Relaxed structures from a DFT study of SiH4 adsorbed on hydroxylated monoclinic ZrO2(-111), with 4.5 bridging OH per nm²

They can include metastable forms and reference structures, such as a clean host or a free molecule. Learned potentials proposed many of the starting structures, and made any amorphous part.

A slab (H16O78SiZr36), relaxed in r2SCAN+rVV10 with the first 45 atoms held:
131
Lattice="11.9703 0 0 -4.9808 11.1149 0 0 0 27" pbc="T T F"
H 0.136 2.003 5.001
H 6.455 5.707 5.001
H 0.808 9.414 5
H 7.439 2.711 5.131
H 1.79 6.416 5.131
H -3.862 10.115 5.135
O -0.314 2.757 5.399
O 6.005 6.461 5.4
O 0.357 10.167 5.4
O 7.946 3.331 5.665
O 2.297 7.037 5.664
O -3.355 10.739 5.665
O 10.665 0.424 6.316
O 5.014 4.129 6.315
O -0.636 7.834 6.316
O 4.149 0.677 6.63
O 8.146 0.699 6.563
Zr 9.684 2.355 6.648
O -1.501 4.382 6.631
O 2.496 4.404 6.561
Zr 4.033 6.059 6.648
O -3.155 8.109 6.562
O 4.819 8.087 6.63
Zr -1.617 9.764 6.647
Zr 3.741 2.632 7.046
Zr -1.91 6.337 7.046
Zr 4.411 10.042 7.046
Zr 6.226 0.108 7.101
Zr 0.575 3.813 7.1
Zr 6.894 7.518 7.101
O 1.75 2.014 7.175
O 8.07 5.719 7.178
O 2.42 9.424 7.178
Zr 0.501 0.4 7.405
Zr 6.821 4.106 7.405
Zr 1.17 7.811 7.405
O 5.89 2.14 7.743
O 0.24 5.845 7.743
O 6.559 9.55 7.743
O -0.659 2.231 8.026
O 5.661 5.936 8.027
O 0.011 9.641 8.027
O 8.57 3.07 8.241
O 2.919 6.775 8.241
O -2.731 10.48 8.24
O 3.802 3.018 8.993
O -1.855 6.71 8.985
O 4.459 10.414 8.989
O 6.683 0.189 9.327
O 1.039 3.896 9.317
O 7.347 7.603 9.308
O 0.242 0.315 9.545
O 6.559 4.019 9.546
O 0.921 7.726 9.543
Zr -0.092 5.731 9.837
Zr 6.228 9.442 9.842
Zr 5.554 2.035 9.868
O 4.248 0.464 10.028
O -1.402 4.173 10.029
O 4.911 7.875 10.037
Zr -0.281 2.339 10.165
Zr 6.05 6.038 10.161
Zr 0.39 9.743 10.169
Zr 8.616 3.555 10.262
Zr 2.975 7.259 10.272
Zr -2.682 10.959 10.258
O 9.735 1.725 10.405
O 4.094 5.438 10.449
O -1.561 9.137 10.393
Zr 8.42 0.162 10.589
Zr 2.795 3.85 10.592
Zr -2.877 7.571 10.579
O 1.788 1.874 10.887
O 8.111 5.579 10.869
O 2.451 9.264 10.915
O 7.297 2 11.116
O 1.647 5.695 11.102
O -4.006 9.394 11.1
O -1.07 6.651 11.427
O 5.211 10.311 11.436
O 4.545 2.892 11.473
O -0.24 2.787 12.181
O 6.121 6.542 12.166
O 0.445 10.2 12.199
O 8.967 3.657 12.398
O -2.329 11.014 12.378
O 3.293 7.351 12.499
O 8.079 0.058 12.687
O 2.486 3.762 12.71
O -3.195 7.453 12.676
Zr 1.502 1.764 13.015
Zr 7.842 5.482 13.034
Zr 2.189 9.2 13.067
O 0.275 0.178 13.306
Zr 7.743 2.09 13.345
O 6.56 3.885 13.31
Zr 2.043 5.747 13.287
Zr -3.501 9.488 13.329
Zr -1.07 6.943 13.378
Zr 5.258 10.714 13.369
Zr 4.581 3.221 13.472
O 0.976 7.553 13.549
O 0.111 5.143 13.647
O 5.806 1.486 13.809
O 9.828 1.53 13.782
Zr -1.362 3.543 13.775
Zr 5.114 7.397 13.75
O -1.454 8.907 13.803
O 6.512 8.936 13.78
Zr -0.685 10.934 13.78
O 3.304 1.679 14.037
O 4.166 5.333 13.953
O -2.327 5.465 14.118
O 4 9.216 14.109
O 0.412 2.616 14.742
O 6.792 6.347 14.688
O 1.039 10.024 14.777
O 8.656 3.137 15.032
O -2.624 10.524 15.037
H 0.955 3.237 15.245
H 2.247 5.37 15.278
H 6.407 5.721 15.341
H 0.818 9.279 15.347
H 1.911 0.166 15.437
H 3.637 3.602 15.447
H 8.217 3.866 15.484
Si 3.873 5.13 15.731
O 4.145 6.93 15.666
H 5.366 4.823 16.04
H 4.047 7.457 16.463
H 3.386 5.101 17.152

A slab (H16O78SiZr36), relaxed in r2SCAN+rVV10 with the first 45 atoms held:
131
Lattice="11.9703 0 0 -4.9808 11.1149 0 0 0 27" pbc="T T F"
H 0.136 2.003 5.001
H 6.455 5.707 5.001
H 0.808 9.414 5
H 7.439 2.711 5.131
H 1.79 6.416 5.131
H -3.862 10.115 5.135
O -0.314 2.757 5.399
O 6.005 6.461 5.4
O 0.357 10.167 5.4
O 7.946 3.331 5.665
O 2.297 7.037 5.664
O -3.355 10.739 5.665
O 10.665 0.424 6.316
O 5.014 4.129 6.315
O -0.636 7.834 6.316
O 4.149 0.677 6.63
O 8.146 0.699 6.563
Zr 9.684 2.355 6.648
O -1.501 4.382 6.631
O 2.496 4.404 6.561
Zr 4.033 6.059 6.648
O -3.155 8.109 6.562
O 4.819 8.087 6.63
Zr -1.617 9.764 6.647
Zr 3.741 2.632 7.046
Zr -1.91 6.337 7.046
Zr 4.411 10.042 7.046
Zr 6.226 0.108 7.101
Zr 0.575 3.813 7.1
Zr 6.894 7.518 7.101
O 1.75 2.014 7.175
O 8.07 5.719 7.178
O 2.42 9.424 7.178
Zr 0.501 0.4 7.405
Zr 6.821 4.106 7.405
Zr 1.17 7.811 7.405
O 5.89 2.14 7.743
O 0.24 5.845 7.743
O 6.559 9.55 7.743
O -0.659 2.231 8.026
O 5.661 5.936 8.027
O 0.011 9.641 8.027
O 8.57 3.07 8.241
O 2.919 6.775 8.241
O -2.731 10.48 8.24
O 3.804 3.019 8.996
O -1.851 6.719 8.979
O 4.46 10.419 8.99
O 6.685 0.191 9.33
O 1.042 3.895 9.315
O 7.344 7.607 9.304
O 0.242 0.318 9.545
O 6.558 4.016 9.546
O 0.921 7.728 9.545
Zr -0.091 5.731 9.834
Zr 6.226 9.444 9.843
Zr 5.555 2.035 9.871
O 4.248 0.466 10.021
O -1.402 4.17 10.014
O 4.909 7.876 10.029
Zr -0.28 2.341 10.165
Zr 6.049 6.039 10.156
Zr 0.39 9.746 10.173
Zr 8.619 3.554 10.258
Zr 2.975 7.259 10.274
Zr -2.682 10.965 10.257
O 9.738 1.723 10.41
O -1.559 9.14 10.401
O 4.097 5.437 10.451
Zr 8.421 0.16 10.593
Zr 2.797 3.85 10.594
Zr -2.878 7.575 10.567
O 1.789 1.88 10.887
O 8.113 5.581 10.852
O 2.452 9.267 10.915
O 7.3 1.997 11.12
O 1.647 5.692 11.093
O -4.006 9.402 11.094
O -1.095 6.626 11.415
O 5.205 10.303 11.443
O 4.548 2.885 11.488
O -0.229 2.809 12.181
O 6.131 6.559 12.156
O 0.441 10.224 12.203
O 8.983 3.659 12.389
O -2.328 11.035 12.376
O 3.311 7.345 12.498
O 8.085 0.054 12.7
O 2.491 3.775 12.718
O -3.194 7.465 12.662
Zr 1.51 1.768 13.016
Zr 7.858 5.489 13.014
Zr 2.186 9.188 13.062
O 0.265 0.191 13.283
Zr 7.752 2.1 13.334
O 6.568 3.897 13.277
Zr 2.027 5.758 13.274
Zr -3.507 9.503 13.316
Zr -1.084 6.964 13.36
O 0.934 7.576 13.376
Zr 5.25 10.705 13.378
Zr 4.594 3.239 13.486
O 0.107 5.165 13.679
Zr 5.135 7.388 13.748
O 9.832 1.531 13.786
Zr -1.358 3.551 13.772
O -1.466 8.929 13.782
O 6.508 8.951 13.773
Zr -0.685 10.935 13.791
O 5.829 1.514 13.88
O 3.317 1.693 14.046
O 4.178 5.346 13.96
O -2.326 5.467 14.108
O 3.987 9.182 14.14
O 0.417 2.615 14.744
O 6.852 6.383 14.653
O 1.047 10.001 14.768
O 8.651 3.143 15.027
O -2.642 10.54 15.027
H 0.968 3.219 15.256
H 6.495 5.763 15.332
H 1.891 0.174 15.436
O 2.335 5.756 15.397
H 1.548 10.553 15.376
H 8.206 3.873 15.471
H 3.738 3.708 15.561
H 4.537 6.849 15.677
Si 4.078 5.245 15.766
H 5.569 4.837 15.948
H 1.779 5.964 16.15
H 3.796 5.312 17.242

A slab (H16O78SiZr36), relaxed in r2SCAN+rVV10 with the first 45 atoms held:
131
Lattice="11.9703 0 0 -4.9808 11.1149 0 0 0 27" pbc="T T F"
H 0.136 2.003 5.001
H 6.455 5.707 5.001
H 0.808 9.414 5
H 7.439 2.711 5.131
H 1.79 6.416 5.131
H -3.862 10.115 5.135
O -0.314 2.757 5.399
O 6.005 6.461 5.4
O 0.357 10.167 5.4
O 7.946 3.331 5.665
O 2.297 7.037 5.664
O -3.355 10.739 5.665
O 10.665 0.424 6.316
O 5.014 4.129 6.315
O -0.636 7.834 6.316
O 4.149 0.677 6.63
O 8.146 0.699 6.563
Zr 9.684 2.355 6.648
O -1.501 4.382 6.631
O 2.496 4.404 6.561
Zr 4.033 6.059 6.648
O -3.155 8.109 6.562
O 4.819 8.087 6.63
Zr -1.617 9.764 6.647
Zr 3.741 2.632 7.046
Zr -1.91 6.337 7.046
Zr 4.411 10.042 7.046
Zr 6.226 0.108 7.101
Zr 0.575 3.813 7.1
Zr 6.894 7.518 7.101
O 1.75 2.014 7.175
O 8.07 5.719 7.178
O 2.42 9.424 7.178
Zr 0.501 0.4 7.405
Zr 6.821 4.106 7.405
Zr 1.17 7.811 7.405
O 5.89 2.14 7.743
O 0.24 5.845 7.743
O 6.559 9.55 7.743
O -0.659 2.231 8.026
O 5.661 5.936 8.027
O 0.011 9.641 8.027
O 8.57 3.07 8.241
O 2.919 6.775 8.241
O -2.731 10.48 8.24
O 3.805 3.01 8.993
O -1.852 6.726 8.976
O 4.461 10.415 8.992
O 6.685 0.19 9.325
O 1.036 3.892 9.309
O 7.345 7.611 9.311
O 0.241 0.318 9.543
O 6.557 4.014 9.545
O 0.916 7.728 9.547
Zr -0.09 5.733 9.834
Zr 6.226 9.444 9.843
Zr 5.561 2.03 9.86
O 4.246 0.468 10.022
O -1.406 4.168 10.014
O 4.913 7.875 10.043
Zr -0.282 2.34 10.165
Zr 6.044 6.04 10.159
Zr 0.39 9.746 10.176
Zr 8.618 3.55 10.254
Zr 2.967 7.256 10.289
Zr -2.683 10.972 10.258
O 9.738 1.722 10.413
O 4.097 5.435 10.442
O -1.561 9.145 10.417
Zr 8.419 0.155 10.594
Zr 2.785 3.861 10.578
Zr -2.88 7.578 10.567
O 1.778 1.877 10.89
O 8.107 5.576 10.854
O 2.45 9.27 10.909
O 7.3 1.99 11.122
O 1.643 5.692 11.089
O -4.003 9.417 11.109
O -1.117 6.605 11.408
O 5.217 10.312 11.442
O 4.566 2.897 11.474
O -0.222 2.825 12.184
O 6.117 6.523 12.182
O 0.449 10.243 12.196
O 8.965 3.643 12.394
O -2.331 11.071 12.399
O 3.313 7.354 12.487
O 8.086 0.036 12.697
O 2.5 3.761 12.667
O -3.202 7.463 12.656
Zr 1.508 1.798 13.033
Zr 7.86 5.47 13.009
Zr 2.183 9.173 13.059
Zr 7.745 2.074 13.343
O 6.567 3.88 13.324
Zr 2.001 5.732 13.33
Zr -1.1 6.962 13.347
O 0.895 7.58 13.305
Zr -3.503 9.508 13.324
O 0.278 0.191 13.365
Zr 4.587 3.254 13.436
Zr 5.248 10.684 13.378
O 0.086 5.156 13.704
O 5.801 1.491 13.804
O 9.822 1.508 13.801
Zr -1.373 3.555 13.772
Zr 5.112 7.363 13.765
O -1.476 8.925 13.783
O 6.509 8.934 13.77
Zr -0.676 10.966 13.779
O 4.149 5.351 13.973
O 3.311 1.758 14.1
O -2.347 5.465 14.112
O 3.996 9.17 14.15
O 6.883 6.367 14.646
O 0.325 2.589 14.761
O 1.031 10 14.766
O 8.665 3.131 15.035
H 2.484 6.638 15.035
H 2.263 4.552 15.08
O -2.575 10.55 15.05
H 0.031 1.842 15.293
H 8.227 3.882 15.449
H 0.824 9.297 15.391
H 2.014 0.212 15.463
H 6.706 6.044 15.532
Si 3.481 5.398 15.668
O 4.653 6.765 15.887
H 4.357 4.155 15.976
H 4.31 7.405 16.518
H 2.864 5.588 17.027

A slab (H16O78SiZr36), relaxed in r2SCAN+rVV10 with the first 45 atoms held:
131
Lattice="11.9703 0 0 -4.9808 11.1149 0 0 0 27" pbc="T T F"
H 0.136 2.003 5.001
H 6.455 5.707 5.001
H 0.808 9.414 5
H 7.439 2.711 5.131
H 1.79 6.416 5.131
H -3.862 10.115 5.135
O -0.314 2.757 5.399
O 6.005 6.461 5.4
O 0.357 10.167 5.4
O 7.946 3.331 5.665
O 2.297 7.037 5.664
O -3.355 10.739 5.665
O 10.665 0.424 6.316
O 5.014 4.129 6.315
O -0.636 7.834 6.316
O 4.149 0.677 6.63
O 8.146 0.699 6.563
Zr 9.684 2.355 6.648
O -1.501 4.382 6.631
O 2.496 4.404 6.561
Zr 4.033 6.059 6.648
O -3.155 8.109 6.562
O 4.819 8.087 6.63
Zr -1.617 9.764 6.647
Zr 3.741 2.632 7.046
Zr -1.91 6.337 7.046
Zr 4.411 10.042 7.046
Zr 6.226 0.108 7.101
Zr 0.575 3.813 7.1
Zr 6.894 7.518 7.101
O 1.75 2.014 7.175
O 8.07 5.719 7.178
O 2.42 9.424 7.178
Zr 0.501 0.4 7.405
Zr 6.821 4.106 7.405
Zr 1.17 7.811 7.405
O 5.89 2.14 7.743
O 0.24 5.845 7.743
O 6.559 9.55 7.743
O -0.659 2.231 8.026
O 5.661 5.936 8.027
O 0.011 9.641 8.027
O 8.57 3.07 8.241
O 2.919 6.775 8.241
O -2.731 10.48 8.24
O 3.797 3.012 8.988
O -1.853 6.72 8.987
O 4.466 10.424 8.99
O 6.688 0.196 9.32
O 1.036 3.9 9.316
O 7.354 7.607 9.318
O 0.242 0.316 9.545
O 6.562 4.019 9.546
O 0.912 7.726 9.546
Zr 5.563 2.03 9.845
Zr -0.088 5.735 9.843
Zr 6.228 9.443 9.848
O 4.247 0.464 10.01
O -1.404 4.169 10.008
O 4.915 7.873 10.012
Zr -0.283 2.34 10.169
Zr 6.036 6.045 10.169
Zr 0.388 9.752 10.171
Zr 8.62 3.557 10.261
Zr 2.968 7.261 10.262
Zr -2.681 10.967 10.261
O 9.743 1.727 10.422
O 4.091 5.43 10.419
O -1.558 9.136 10.421
Zr 8.429 0.158 10.592
Zr 2.774 3.863 10.584
Zr -2.877 7.571 10.583
O 1.777 1.875 10.884
O 8.097 5.582 10.881
O 2.446 9.286 10.888
O 7.304 1.994 11.116
O 1.651 5.697 11.111
O -3.998 9.406 11.11
O 4.539 2.879 11.441
O -1.111 6.585 11.439
O 5.209 10.29 11.447
O -0.221 2.844 12.193
O 6.094 6.537 12.194
O 0.443 10.25 12.197
O 8.996 3.669 12.393
O 3.344 7.36 12.393
O -2.304 11.073 12.395
O 8.099 0.05 12.701
O 2.446 3.753 12.691
O -3.204 7.461 12.686
Zr 1.527 1.78 13.023
Zr 7.847 5.488 13.021
Zr 2.196 9.189 13.025
O 0.267 0.179 13.25
Zr 7.765 2.089 13.327
O 6.589 3.884 13.253
Zr 2.117 5.789 13.326
O 0.939 7.588 13.253
Zr -3.537 9.496 13.323
Zr 4.601 3.26 13.378
Zr -1.049 6.97 13.376
Zr 5.271 10.672 13.397
O 9.841 1.533 13.788
Zr -1.347 3.553 13.779
O 4.189 5.218 13.798
Zr 4.97 7.243 13.784
O -1.463 8.928 13.798
Zr -0.681 10.951 13.788
O 5.844 1.496 13.871
O 0.193 5.199 13.868
O 6.515 8.894 13.853
O 3.324 1.763 14.118
O -2.325 5.475 14.115
O 3.993 9.16 14.111
O 0.387 2.562 14.766
O 6.715 6.268 14.764
O 1.061 9.971 14.764
O 8.651 3.155 15.028
O 2.995 6.84 15.031
O -2.661 10.55 15.03
H 0.898 3.191 15.287
H 7.223 6.902 15.28
H 1.579 10.596 15.284
H 1.865 0.188 15.423
H 8.2 3.908 15.427
H 2.54 7.591 15.427
H 5.737 10.838 15.789
H 8.391 0.363 16.108
Si 9.735 0.337 16.731
H 10.191 1.687 17.106
H 4.712 10.559 17.915
